Relaxed structures from a DFT study of these cases:
- a C dangling bond (backed by three Si) with B in place of the C near the interface of SiO2 on the polar faces of 4H-SiC
- a C dangling bond (backed by three Si) near the interface of SiO2 on the polar faces of 4H-SiC

They can include metastable forms and reference structures, such as a clean host or a free molecule. Learned potentials proposed many of the starting structures, and made any amorphous part.

A periodic cell (BC90H7O63Si120), relaxed in HSE06:
281
Lattice="11.0972 0 0 -0.4268 11.089 0 -0.8096 0.6209 25.9901" pbc="T T T"
C 4.094 4.67 0.497
C 4.992 1.622 0.649
C 3.173 7.617 0.631
C 7.98 1.046 0.741
C 0.955 5.347 0.727
C 6.163 6.876 0.705
C 8.268 9.033 0.708
C 10.83 0.093 0.779
C 9.974 3.072 0.798
C 7.025 3.9 0.791
C 9.178 6.077 0.814
C 0.177 8.304 0.816
C 5.308 9.819 0.79
C 2.331 10.517 0.774
B 1.916 2.384 0.952
Si 3.739 2.928 1.21
Si 2.753 5.849 1.172
Si 5.746 5.151 1.298
Si 4.877 8.089 1.337
Si 7.035 10.331 1.28
Si 1.441 0.567 1.401
Si 6.625 2.175 1.362
Si 0.54 3.65 1.391
Si 8.719 4.334 1.403
Si -0.237 6.608 1.442
Si 7.851 7.33 1.355
Si 1.9 8.797 1.354
Si 9.967 9.495 1.389
Si 4.039 11.044 1.369
Si 9.642 1.371 1.506
C 2.751 5.842 3.124
C 6.599 2.154 3.245
C 3.624 2.899 3.167
C 5.727 5.117 3.199
C 7.874 7.323 3.238
C 4.877 8.074 3.22
C 1.905 8.799 3.241
C 7.035 10.316 3.197
C 4.037 11.037 3.246
C 1.466 0.653 3.288
C 9.603 1.391 3.339
C 0.61 3.617 3.282
C 8.731 4.363 3.274
C -0.225 6.575 3.295
C 9.996 9.52 3.269
Si 5.316 3.391 3.847
Si 2.341 4.127 3.816
Si 4.446 6.343 3.825
Si 6.59 8.575 3.838
Si 6.172 0.431 3.865
Si 3.186 1.177 3.856
Si 0.211 1.895 3.924
Si 8.301 2.637 3.897
Si 10.437 4.852 3.904
Si 7.434 5.6 3.861
Si 1.496 7.068 3.856
Si 9.578 7.805 3.896
Si 3.606 9.307 3.868
Si 0.615 10.012 3.896
Si 8.726 10.753 3.904
C 5.314 3.382 5.745
C 2.344 4.125 5.73
C 7.44 5.598 5.75
C 4.452 6.344 5.728
C 1.493 7.071 5.749
C 6.589 8.567 5.736
C 6.17 0.418 5.755
C 3.185 1.173 5.758
C 0.201 1.897 5.797
C 8.298 2.633 5.775
C 10.44 4.852 5.778
C 9.583 7.807 5.775
C 3.607 9.305 5.761
C 0.62 10.024 5.784
C 8.724 10.756 5.783
Si 1.482 0.667 6.403
Si 9.58 1.396 6.387
Si 6.586 2.138 6.378
Si 3.613 2.893 6.385
Si 0.641 3.629 6.38
Si 8.726 4.363 6.376
Si 5.728 5.113 6.361
Si 2.762 5.842 6.382
Si -0.216 6.58 6.375
Si 7.862 7.329 6.364
Si 4.884 8.068 6.37
Si 1.908 8.795 6.392
Si 10.008 9.531 6.404
Si 7.014 10.279 6.397
Si 4.037 11.027 6.39
C 5.725 5.114 8.242
C -0.211 6.584 8.248
C 7.861 7.335 8.238
C 1.48 0.671 8.291
C 9.577 1.392 8.257
C 6.581 2.127 8.259
C 3.614 2.886 8.283
C 0.646 3.63 8.256
C 8.73 4.359 8.251
C 2.76 5.842 8.278
C 4.886 8.065 8.264
C 1.908 8.797 8.28
C 10.01 9.536 8.284
C 7.014 10.281 8.287
C 4.035 11.022 8.285
Si 10.041 3.107 8.848
Si 6.991 3.859 8.834
Si 9.163 6.117 8.824
Si 7.874 0.92 8.915
Si 4.882 1.653 8.938
Si 1.911 2.402 8.923
Si 4.033 4.609 8.916
Si 1.053 5.347 8.91
Si 6.163 6.833 8.888
Si 3.189 7.566 8.915
Si 0.198 8.302 8.902
Si 8.296 9.048 8.904
Si 5.308 9.785 8.921
Si 2.332 10.524 8.915
Si -0.664 11.268 8.908
C 10.053 3.094 10.706
C 6.982 3.849 10.683
C 9.162 6.122 10.67
C 7.878 0.924 10.823
C 1.908 2.41 10.826
C 4.038 4.609 10.82
C 1.052 5.343 10.817
C 6.165 6.831 10.782
C 3.193 7.568 10.819
C 0.194 8.296 10.789
C 8.295 9.046 10.795
C 5.309 9.785 10.823
C 2.328 10.525 10.801
C -0.668 11.275 10.797
C 4.88 1.651 10.865
Si 8.732 4.355 11.088
Si 1.472 0.676 11.405
Si 6.605 2.165 11.448
Si 5.771 5.093 11.385
Si -0.258 6.561 11.394
Si 7.882 7.3 11.385
Si 1.897 8.8 11.415
Si 10.013 9.543 11.392
Si 7.019 10.281 11.438
Si 9.587 1.427 11.452
Si 3.601 2.902 11.498
Si 0.604 3.622 11.454
Si 2.765 5.843 11.451
Si 4.901 8.061 11.462
Si 4.022 10.999 11.478
C 8.739 4.337 12.811
C 1.476 0.677 13.261
C 5.818 5.081 13.264
C -0.285 6.53 13.293
C 7.901 7.268 13.278
C 1.878 8.795 13.288
C 10.016 9.557 13.26
C 7.019 10.28 13.325
C 9.583 1.452 13.426
C 6.621 2.177 13.378
C 0.563 3.625 13.405
C 2.784 5.858 13.354
C 4.919 8.054 13.402
C 4.019 10.979 13.4
C 3.582 2.921 13.458
Si 10.193 4.791 13.84
Si 7.638 5.435 13.786
Si 9.596 7.813 13.84
Si 8.356 2.881 13.869
Si 4.555 6.297 13.917
Si 1.421 7.071 13.89
Si 0.618 10.045 13.878
Si 8.729 10.774 13.925
Si 6.169 0.43 13.963
Si 3.161 1.147 13.958
Si 0.224 1.872 13.989
Si 5.348 3.414 13.956
Si 2.245 4.196 14.037
Si 6.665 8.525 13.956
Si 3.555 9.214 14.029
C 8.719 4.406 15.127
H 1.261 7.142 15.337
O 4.793 6.159 15.545
O 9.54 7.942 15.47
O 0.67 10.212 15.522
O 6.062 0.447 15.579
O 2.951 1.027 15.587
O 0.427 1.655 15.649
O 5.511 3.628 15.585
O 6.994 8.56 15.585
O 3.323 8.936 15.645
O 8.736 10.511 15.554
O 1.99 4.483 15.653
Si 8.489 9.001 16.119
Si 1.528 0.541 16.212
H 8.702 4.446 16.212
Si 5.182 4.912 16.513
Si 6.216 0.75 17.143
H 10.396 1.765 17.083
Si 2.396 5.133 17.089
O 2.438 6.747 17.083
Si 3.072 8.242 17.105
O 7.446 1.776 17.326
O 3.875 4.569 17.398
O 6.265 5.273 17.648
O 4.883 1.46 17.743
O 8.753 8.943 17.686
O 4.53 8.184 17.785
O 1.222 11.489 17.813
O 10.014 1.547 17.942
O 6.063 10.405 17.856
O 2.077 9.093 18.056
O 1.504 4.587 18.322
Si 8.605 2.16 18.382
O 8.714 3.781 18.503
Si 5.573 9.067 18.629
O 8.945 6.479 18.709
Si 8.387 7.986 18.93
Si 1.475 10.316 18.93
O 6.776 8.071 19.033
Si 4.547 2.215 19.14
Si 5.872 5.034 19.243
O 2.987 2.606 19.275
O 5.476 3.482 19.412
Si 8.691 5.072 19.482
Si 1.882 3.712 19.647
O 0.067 10.017 19.65
H 4.823 5.934 19.715
O 8.177 1.468 19.78
O 4.856 9.552 19.977
O 7.215 5.226 20.126
O 0.528 3.01 20.187
O 2.508 10.655 20.152
O 4.953 1.16 20.284
O 9.044 8.594 20.258
O 9.778 4.847 20.647
Si 4.056 10.759 20.662
Si 10.09 9.688 20.81
O 2.434 4.661 20.869
Si 8.676 1.165 21.279
Si -0.513 3.598 21.293
O 9.247 10.976 21.304
O 9.548 2.456 21.742
O 1.057 6.699 21.766
O -0.238 9.014 22.066
O 7.351 0.935 22.201
Si 1.66 5.247 22.173
O 4.528 10.665 22.209
O 0.418 4.22 22.484
Si 0.198 7.638 22.764
Si 5.622 11.526 23.054
O 9.973 6.799 23.222
O 2.548 5.497 23.503
O 5.199 1.566 23.806
O 1.15 7.928 24.047
O 8.83 4.467 24.117
O 4.136 3.709 24.248
O 5.094 6.01 24.303
O 3.936 8.193 24.283
O 6.677 8.265 24.291
O 2.384 10.13 24.34
O 8.707 10.39 24.349
O 6.162 10.669 24.301
O 2.612 1.611 24.435
O 9.763 2.045 24.358
O 0 11.256 24.361
Si 9.585 5.883 24.487
Si 3.701 5.189 24.603
Si 4.092 2.209 24.763
Si 5.323 7.528 24.827
Si 2.442 8.574 24.774
Si 7.311 9.689 24.844
Si 1.499 11.325 24.931
Si 9.63 11.634 24.91
Si 8.785 3.133 25.066
O 7.436 2.151 25.35
O -0.108 5.67 25.312
O 8.544 6.764 25.371
H 6.254 4.507 25.687
H -0.652 8.875 25.712
H 4.469 10.453 25.688

A periodic cell (BC90H7O63Si120, charge -1, net moment 1 μB), relaxed in HSE06:
281
Lattice="11.0972 0 0 -0.4268 11.089 0 -0.8096 0.6209 25.9901" pbc="T T T"
C 4.088 4.664 0.513
C 3.167 7.614 0.642
C 4.981 1.622 0.65
B 1.894 2.374 0.696
C 0.953 5.338 0.737
C 6.16 6.871 0.716
C 8.266 9.03 0.717
C 10.828 0.093 0.785
C 7.972 1.048 0.753
C 9.976 3.071 0.805
C 7.023 3.899 0.802
C 9.173 6.074 0.822
C 0.175 8.3 0.824
C 5.306 9.815 0.797
C 2.327 10.523 0.778
Si 3.65 2.898 1.197
Si 2.748 5.841 1.174
Si 5.735 5.141 1.305
Si 4.872 8.086 1.34
Si 7.033 10.332 1.282
Si 1.458 0.648 1.367
Si 6.608 2.175 1.364
Si 0.599 3.589 1.355
Si 8.724 4.325 1.407
Si -0.234 6.597 1.446
Si 7.849 7.327 1.361
Si 1.897 8.809 1.355
Si 9.971 9.501 1.391
Si 4.031 11.047 1.363
Si 9.644 1.372 1.505
C 2.75 5.84 3.132
C 3.636 2.901 3.173
C 5.728 5.117 3.209
C 7.873 7.322 3.246
C 4.875 8.073 3.227
C 1.903 8.799 3.246
C 7.033 10.315 3.204
C 4.035 11.037 3.248
C 1.466 0.65 3.28
C 9.604 1.391 3.343
C 6.598 2.154 3.252
C 0.609 3.618 3.273
C 8.731 4.362 3.281
C -0.227 6.575 3.302
C 9.995 9.519 3.275
Si 3.18 1.184 3.843
Si 5.308 3.388 3.847
Si 2.34 4.115 3.805
Si 4.444 6.34 3.825
Si 6.589 8.575 3.838
Si 6.168 0.433 3.863
Si 0.22 1.898 3.91
Si 8.301 2.635 3.894
Si 10.446 4.843 3.895
Si 7.435 5.597 3.861
Si 1.496 7.067 3.852
Si 9.579 7.806 3.895
Si 3.603 9.31 3.864
Si 0.618 10.025 3.886
Si 8.727 10.754 3.901
C 2.344 4.124 5.733
C 4.452 6.344 5.734
C 6.588 8.567 5.741
C 6.17 0.418 5.76
C 3.185 1.173 5.76
C 0.202 1.897 5.796
C 8.298 2.633 5.778
C 5.317 3.383 5.754
C 10.44 4.852 5.78
C 7.441 5.598 5.755
C 1.493 7.071 5.753
C 9.582 7.807 5.78
C 3.606 9.305 5.764
C 0.62 10.023 5.786
C 8.724 10.755 5.786
Si 1.483 0.668 6.395
Si 9.582 1.397 6.381
Si 6.587 2.139 6.376
Si 3.613 2.892 6.379
Si 0.642 3.628 6.372
Si 8.728 4.363 6.372
Si 5.729 5.112 6.36
Si 2.761 5.84 6.377
Si -0.217 6.578 6.37
Si 7.863 7.329 6.362
Si 4.883 8.068 6.367
Si 1.907 8.796 6.387
Si 10.01 9.531 6.399
Si 7.014 10.28 6.393
Si 4.035 11.029 6.385
C 5.726 5.114 8.247
C -0.211 6.584 8.25
C 7.861 7.335 8.241
C 1.48 0.671 8.293
C 9.578 1.392 8.259
C 6.582 2.127 8.263
C 3.615 2.886 8.286
C 0.646 3.629 8.258
C 8.731 4.359 8.255
C 2.76 5.842 8.281
C 4.886 8.066 8.267
C 1.909 8.797 8.283
C 10.011 9.537 8.287
C 7.014 10.282 8.29
C 4.035 11.022 8.288
Si 10.042 3.107 8.845
Si 6.991 3.859 8.833
Si 9.163 6.117 8.822
Si 7.876 0.92 8.912
Si 4.883 1.653 8.935
Si 1.911 2.402 8.919
Si 4.034 4.609 8.913
Si 1.054 5.347 8.906
Si 6.164 6.833 8.886
Si 3.189 7.566 8.913
Si 0.199 8.302 8.899
Si 8.296 9.048 8.901
Si 5.308 9.786 8.918
Si 2.332 10.524 8.911
Si -0.662 11.268 8.904
C 10.054 3.094 10.708
C 6.983 3.849 10.685
C 9.163 6.122 10.672
C 7.879 0.924 10.825
C 1.909 2.411 10.829
C 4.039 4.61 10.823
C 1.053 5.343 10.819
C 6.166 6.832 10.785
C 3.194 7.568 10.821
C 0.195 8.296 10.791
C 8.296 9.047 10.798
C 5.309 9.785 10.825
C 2.328 10.525 10.803
C -0.667 11.276 10.799
C 4.88 1.651 10.868
Si 8.733 4.355 11.086
Si 1.473 0.677 11.403
Si 9.588 1.427 11.449
Si 6.606 2.165 11.446
Si 5.772 5.094 11.384
Si 2.765 5.844 11.449
Si -0.257 6.562 11.392
Si 7.883 7.3 11.383
Si 1.898 8.8 11.414
Si 10.014 9.544 11.391
Si 7.02 10.281 11.436
Si 3.601 2.902 11.496
Si 0.605 3.622 11.452
Si 4.902 8.061 11.46
Si 4.022 10.999 11.476
C 8.74 4.338 12.811
C 1.477 0.678 13.262
C 5.819 5.082 13.265
C -0.284 6.531 13.294
C 7.902 7.268 13.279
C 1.879 8.796 13.29
C 10.017 9.558 13.261
C 7.02 10.28 13.326
C 9.584 1.452 13.428
C 6.622 2.178 13.38
C 0.564 3.626 13.408
C 2.785 5.859 13.356
C 4.92 8.056 13.403
C 4.02 10.98 13.402
C 3.583 2.922 13.461
Si 10.194 4.792 13.839
Si 7.639 5.436 13.786
Si 9.597 7.813 13.839
Si 8.357 2.881 13.869
Si 4.556 6.298 13.916
Si 1.422 7.071 13.889
Si 0.619 10.046 13.879
Si 8.73 10.774 13.925
Si 6.17 0.431 13.963
Si 3.161 1.147 13.958
Si 0.226 1.873 13.989
Si 5.35 3.415 13.956
Si 2.246 4.197 14.038
Si 6.665 8.526 13.955
Si 3.556 9.215 14.029
C 8.72 4.407 15.127
H 1.262 7.143 15.337
O 4.796 6.162 15.545
O 9.541 7.941 15.47
O 0.67 10.213 15.524
O 6.065 0.446 15.58
O 2.952 1.026 15.589
O 0.429 1.656 15.65
O 5.514 3.63 15.587
O 6.994 8.559 15.586
O 3.326 8.94 15.648
O 8.737 10.51 15.556
O 1.991 4.486 15.656
Si 8.489 9 16.119
Si 1.529 0.541 16.215
H 8.703 4.447 16.212
Si 5.185 4.915 16.513
Si 6.217 0.753 17.144
H 10.393 1.772 17.073
Si 2.399 5.137 17.09
O 2.445 6.752 17.082
Si 3.077 8.247 17.108
O 7.448 1.776 17.326
O 3.879 4.572 17.396
O 6.268 5.279 17.648
O 4.883 1.466 17.738
O 8.751 8.941 17.686
O 4.533 8.19 17.791
O 1.224 11.488 17.815
O 10.016 1.554 17.934
O 6.062 10.409 17.86
O 2.081 9.096 18.06
O 1.509 4.596 18.325
Si 8.607 2.158 18.385
O 8.71 3.78 18.507
Si 5.573 9.074 18.639
O 8.942 6.479 18.707
Si 8.388 7.987 18.933
Si 1.479 10.318 18.937
O 6.777 8.076 19.038
Si 4.547 2.219 19.138
Si 5.874 5.037 19.243
O 2.989 2.615 19.27
O 5.481 3.484 19.404
Si 8.693 5.072 19.486
Si 1.885 3.721 19.654
H 4.824 5.934 19.713
O 0.071 10.012 19.652
O 8.183 1.456 19.776
O 4.856 9.558 19.985
O 7.216 5.229 20.127
O 0.529 3.015 20.18
O 2.513 10.66 20.155
O 4.956 1.163 20.277
O 9.049 8.595 20.257
O 9.784 4.85 20.644
Si 4.059 10.768 20.676
Si -1 9.683 20.82
O 2.437 4.665 20.873
Si 8.682 1.16 21.281
Si -0.508 3.6 21.295
O 9.257 10.975 21.3
O 9.549 2.458 21.724
O 1.046 6.689 21.768
O -0.235 9.003 22.068
O 7.355 0.928 22.192
Si 1.663 5.246 22.188
O 4.531 10.683 22.218
O 0.424 4.213 22.482
Si 0.191 7.625 22.778
Si 5.632 11.54 23.07
O 9.957 6.795 23.222
O 2.552 5.503 23.506
O 5.237 1.601 23.806
O 1.149 7.911 24.05
O 8.838 4.462 24.12
O 4.125 3.708 24.247
O 9.718 2.022 24.331
O 5.082 6.006 24.316
O 3.93 8.193 24.293
O 6.665 8.266 24.297
O 2.356 10.112 24.347
O 6.17 10.671 24.304
O 2.667 1.556 24.365
O 8.712 10.377 24.358
O -0.003 11.262 24.357
Si 9.576 5.884 24.501
Si 3.688 5.181 24.629
Si 4.096 2.207 24.764
Si 5.315 7.523 24.841
Si 2.433 8.567 24.789
Si 7.314 9.685 24.855
Si 1.496 11.336 24.935
Si 9.631 11.637 24.921
Si 8.789 3.127 25.078
O -0.114 5.727 25.313
O 7.428 2.154 25.364
O 8.516 6.754 25.375
H 6.25 4.506 25.698
H -0.655 8.874 25.72
H 4.465 10.446 25.695

A periodic cell (BC90H7O63Si120, charge -2), relaxed in HSE06:
281
Lattice="11.0972 0 0 -0.4268 11.089 0 -0.8096 0.6209 25.9901" pbc="T T T"
B 1.887 2.357 0.523
C 4.082 4.658 0.526
C 4.974 1.62 0.645
C 0.956 5.328 0.746
C 6.157 6.868 0.728
C 3.162 7.613 0.654
C 8.266 9.028 0.727
C 10.828 0.097 0.789
C 7.968 1.05 0.766
C 9.98 3.067 0.811
C 7.022 3.899 0.812
C 9.171 6.069 0.83
C 0.175 8.296 0.833
C 5.306 9.813 0.806
C 2.325 10.532 0.786
Si 3.575 2.869 1.166
Si 2.746 5.833 1.178
Si 1.476 0.719 1.333
Si 0.653 3.532 1.309
Si 5.726 5.132 1.312
Si 4.869 8.085 1.345
Si 7.032 10.334 1.286
Si 6.595 2.175 1.364
Si 8.731 4.315 1.411
Si 7.849 7.324 1.367
Si 1.896 8.822 1.357
Si 9.976 9.508 1.393
Si 4.024 11.052 1.359
Si 9.65 1.372 1.506
Si -0.229 6.588 1.451
C 2.75 5.838 3.14
C 3.641 2.901 3.18
C 5.729 5.116 3.219
C 4.874 8.072 3.236
C 7.033 10.314 3.211
C 1.465 0.646 3.282
C 9.605 1.39 3.349
C 6.596 2.154 3.259
C 0.612 3.618 3.265
C 8.732 4.36 3.288
C -0.229 6.573 3.31
C 7.872 7.321 3.255
C 1.902 8.798 3.253
C 9.996 9.518 3.282
C 4.035 11.038 3.252
Si 3.173 1.188 3.833
Si 5.302 3.386 3.845
Si 2.34 4.106 3.796
Si 4.442 6.337 3.825
Si 6.588 8.574 3.838
Si 6.165 0.433 3.861
Si 0.229 1.899 3.9
Si 8.302 2.632 3.891
Si 10.454 4.834 3.887
Si 7.436 5.594 3.861
Si 1.496 7.065 3.85
Si 9.581 7.805 3.895
Si 3.601 9.312 3.862
Si 0.62 10.032 3.881
Si 8.73 10.755 3.9
C 2.345 4.123 5.737
C 4.453 6.343 5.74
C 6.588 8.566 5.747
C 6.17 0.418 5.764
C 3.186 1.171 5.763
C 0.203 1.896 5.798
C 8.3 2.632 5.783
C 5.322 3.383 5.763
C 10.44 4.851 5.784
C 7.442 5.598 5.761
C 1.493 7.068 5.758
C 9.582 7.806 5.785
C 3.606 9.304 5.769
C 0.619 10.019 5.792
C 8.725 10.754 5.791
Si 1.483 0.666 6.388
Si 9.585 1.397 6.376
Si 6.588 2.14 6.374
Si 3.614 2.891 6.372
Si 0.642 3.627 6.366
Si 8.73 4.362 6.369
Si 5.73 5.11 6.359
Si 2.761 5.836 6.374
Si -0.217 6.576 6.367
Si 7.863 7.328 6.361
Si 4.882 8.067 6.365
Si 1.905 8.794 6.384
Si 10.012 9.53 6.397
Si 7.015 10.28 6.391
Si 4.034 11.029 6.381
C 7.862 7.334 8.245
C 1.481 0.67 8.295
C 9.579 1.391 8.261
C 6.583 2.126 8.268
C 3.615 2.886 8.289
C 0.647 3.628 8.26
C 8.731 4.358 8.259
C 5.727 5.114 8.252
C 2.761 5.841 8.285
C -0.21 6.583 8.254
C 4.887 8.065 8.271
C 1.91 8.796 8.287
C 10.011 9.536 8.291
C 7.015 10.281 8.293
C 4.036 11.021 8.291
Si 10.043 3.106 8.842
Si 6.992 3.858 8.832
Si 9.164 6.116 8.82
Si 7.877 0.919 8.91
Si 4.883 1.653 8.932
Si 1.912 2.401 8.915
Si 4.034 4.607 8.911
Si 1.054 5.345 8.903
Si 6.164 6.833 8.884
Si 3.19 7.565 8.911
Si 0.2 8.302 8.896
Si 8.297 9.048 8.899
Si 5.309 9.786 8.916
Si 2.333 10.524 8.909
Si -0.661 11.268 8.901
C 10.055 3.093 10.71
C 6.984 3.848 10.688
C 9.164 6.122 10.674
C 7.88 0.923 10.828
C 1.909 2.41 10.831
C 4.039 4.609 10.825
C 1.053 5.343 10.821
C 6.167 6.832 10.787
C 3.194 7.568 10.824
C 0.196 8.296 10.794
C 8.296 9.046 10.8
C 5.31 9.785 10.827
C 2.329 10.525 10.805
C -0.666 11.275 10.8
C 4.881 1.651 10.87
Si 8.734 4.354 11.084
Si 1.474 0.676 11.401
Si 9.59 1.426 11.446
Si 6.606 2.165 11.444
Si 0.606 3.621 11.449
Si 5.772 5.093 11.382
Si 2.766 5.843 11.447
Si -0.256 6.561 11.39
Si 7.883 7.3 11.381
Si 1.899 8.8 11.413
Si 10.015 9.543 11.389
Si 7.021 10.281 11.434
Si 3.602 2.901 11.494
Si 4.902 8.061 11.457
Si 4.023 10.999 11.474
C 8.741 4.337 12.81
C 1.477 0.678 13.263
C 5.819 5.081 13.265
C -0.284 6.531 13.295
C 7.902 7.268 13.28
C 1.88 8.796 13.292
C 10.018 9.557 13.262
C 7.021 10.28 13.327
C 9.585 1.452 13.43
C 6.622 2.178 13.381
C 0.565 3.626 13.409
C 2.786 5.859 13.357
C 4.92 8.056 13.404
C 4.021 10.98 13.403
C 3.583 2.922 13.463
Si 10.195 4.791 13.838
Si 7.64 5.435 13.784
Si 9.597 7.813 13.839
Si 8.358 2.881 13.868
Si 4.557 6.298 13.914
Si 1.422 7.071 13.888
Si 0.619 10.046 13.878
Si 8.73 10.774 13.924
Si 6.171 0.43 13.963
Si 3.162 1.147 13.958
Si 0.227 1.873 13.988
Si 5.35 3.415 13.955
Si 2.247 4.197 14.038
Si 6.665 8.526 13.953
Si 3.557 9.216 14.029
C 8.721 4.406 15.127
H 1.263 7.143 15.336
O 4.797 6.164 15.545
O 9.54 7.941 15.471
O 0.67 10.213 15.525
O 6.066 0.445 15.581
O 2.952 1.024 15.59
O 5.515 3.632 15.587
O 6.993 8.559 15.586
O 3.33 8.942 15.65
O 8.736 10.509 15.556
O 0.431 1.657 15.65
O 1.992 4.488 15.656
Si 8.488 8.999 16.118
Si 1.529 0.541 16.216
H 8.703 4.446 16.212
Si 5.187 4.917 16.511
Si 6.215 0.756 17.144
H 10.393 1.784 17.068
Si 2.401 5.139 17.09
O 2.448 6.755 17.082
Si 3.079 8.251 17.109
O 7.447 1.778 17.324
O 3.88 4.575 17.395
O 6.268 5.283 17.646
O 4.881 1.473 17.733
O 8.748 8.941 17.684
O 4.534 8.194 17.795
O 1.225 11.488 17.816
O 10.015 1.558 17.927
O 6.056 10.414 17.865
O 2.084 9.099 18.06
O 1.511 4.601 18.323
Si 8.607 2.156 18.387
O 8.705 3.78 18.508
Si 5.57 9.08 18.649
O 8.936 6.48 18.702
Si 8.386 7.99 18.935
Si 1.481 10.319 18.943
O 6.776 8.082 19.042
Si 4.545 2.221 19.136
Si 5.875 5.038 19.242
O 2.989 2.623 19.265
O 5.483 3.486 19.397
Si 8.694 5.073 19.487
Si 1.885 3.728 19.658
H 4.823 5.935 19.71
O 0.074 10.006 19.652
O 8.185 1.444 19.77
O 4.853 9.562 19.994
O 7.215 5.232 20.125
O 0.527 3.02 20.17
O 2.515 10.665 20.157
O 4.957 1.165 20.269
O 9.051 8.597 20.254
O 9.789 4.856 20.637
Si 4.06 10.776 20.691
Si -0.994 9.679 20.827
O 2.437 4.672 20.872
Si 8.684 1.157 21.282
Si -0.505 3.603 21.294
O 9.266 10.977 21.292
O 9.544 2.465 21.701
O 1.034 6.682 21.769
O -0.233 8.993 22.066
O 7.358 0.918 22.18
Si 1.663 5.247 22.198
O 4.533 10.7 22.227
O 0.426 4.208 22.476
Si 0.186 7.617 22.792
Si 5.641 11.554 23.085
O 9.944 6.795 23.222
O 2.554 5.509 23.505
O 5.277 1.64 23.801
O 1.154 7.903 24.048
O 8.852 4.455 24.122
O 4.124 3.713 24.239
O 2.727 1.505 24.282
O 9.668 1.994 24.293
O 5.064 6.011 24.326
O 3.926 8.207 24.305
O 6.654 8.271 24.304
O 6.177 10.676 24.308
O -0.007 11.261 24.341
O 2.325 10.11 24.369
O 8.718 10.364 24.367
Si 9.569 5.886 24.514
Si 3.672 5.174 24.65
Si 4.099 2.21 24.757
Si 2.424 8.573 24.804
Si 5.305 7.525 24.854
Si 7.318 9.684 24.866
Si 1.486 11.37 24.942
Si 9.637 11.643 24.927
Si 8.799 3.118 25.085
O -0.119 5.792 25.315
O 7.424 2.157 25.379
O 8.485 6.736 25.378
H 6.248 4.506 25.708
H -0.654 8.874 25.729
H 4.461 10.443 25.704
